Relaxed crystal structures

RbMgAs (P4/nmm), relaxed in r2SCAN+rVV10:
{"group": "P4/nmm", "origin": 2, "cell": {"a": 4.584, "c": 8.03}, "sites": [["Mg", "2a", 0.75, 0.25, 0], ["Rb", "2c", 0.25, 0.25, 0.6401], ["As", "2c", 0.25, 0.25, 0.1813]]}

RbMgP (P4/nmm), relaxed in r2SCAN+rVV10:
{"group": "P4/nmm", "origin": 2, "cell": {"a": 4.479, "c": 7.857}, "sites": [["Mg", "2a", 0.75, 0.25, 0], ["Rb", "2c", 0.25, 0.25, 0.6384], ["P", "2c", 0.25, 0.25, 0.1759]]}

Rb2Mg2AsP (P4mm), relaxed in r2SCAN+rVV10:
{"group": "P4mm", "cell": {"a": 4.532, "c": 7.944}, "sites": [["Mg", "2c", 0.5, 0, 0], ["P", "1a", 0, 0, 0.1724], ["As", "1b", 0.5, 0.5, 0.8153], ["Rb", "1a", 0, 0, 0.6339], ["Rb", "1b", 0.5, 0.5, 0.3557]]}

RbZnP (P63/mmc), relaxed in r2SCAN+rVV10:
{"group": "P6_3/mmc", "cell": {"a": 4.068, "c": 10.738}, "sites": [["Rb", "2a", 0, 0, 0], ["Zn", "2c", "1/3", "2/3", 0.25], ["P", "2d", "1/3", "2/3", 0.75]]}

Rb2Mg2AsP (P-6m2), relaxed in r2SCAN+rVV10:
{"group": "P-6m2", "cell": {"a": 4.421, "c": 10.77}, "sites": [["Rb", "2g", 0, 0, 0.2473], ["Mg", "1c", "1/3", "2/3", 0], ["P", "1e", "2/3", "1/3", 0], ["Mg", "1f", "2/3", "1/3", 0.5], ["As", "1d", "1/3", "2/3", 0.5]]}

Rb2Mg2AsP (Amm2), relaxed in r2SCAN+rVV10:
{"group": "Amm2", "cell": {"a": 4.539, "b": 4.433, "c": 17.021}, "sites": [["Mg", "2b", 0.5, 0, 0], ["Mg", "2a", 0, 0, 0.4995], ["P", "2a", 0, 0, 0.0815], ["As", "2b", 0.5, 0, 0.4118], ["Rb", "2b", 0.5, 0, 0.6668], ["Rb", "2a", 0, 0, 0.8293]]}
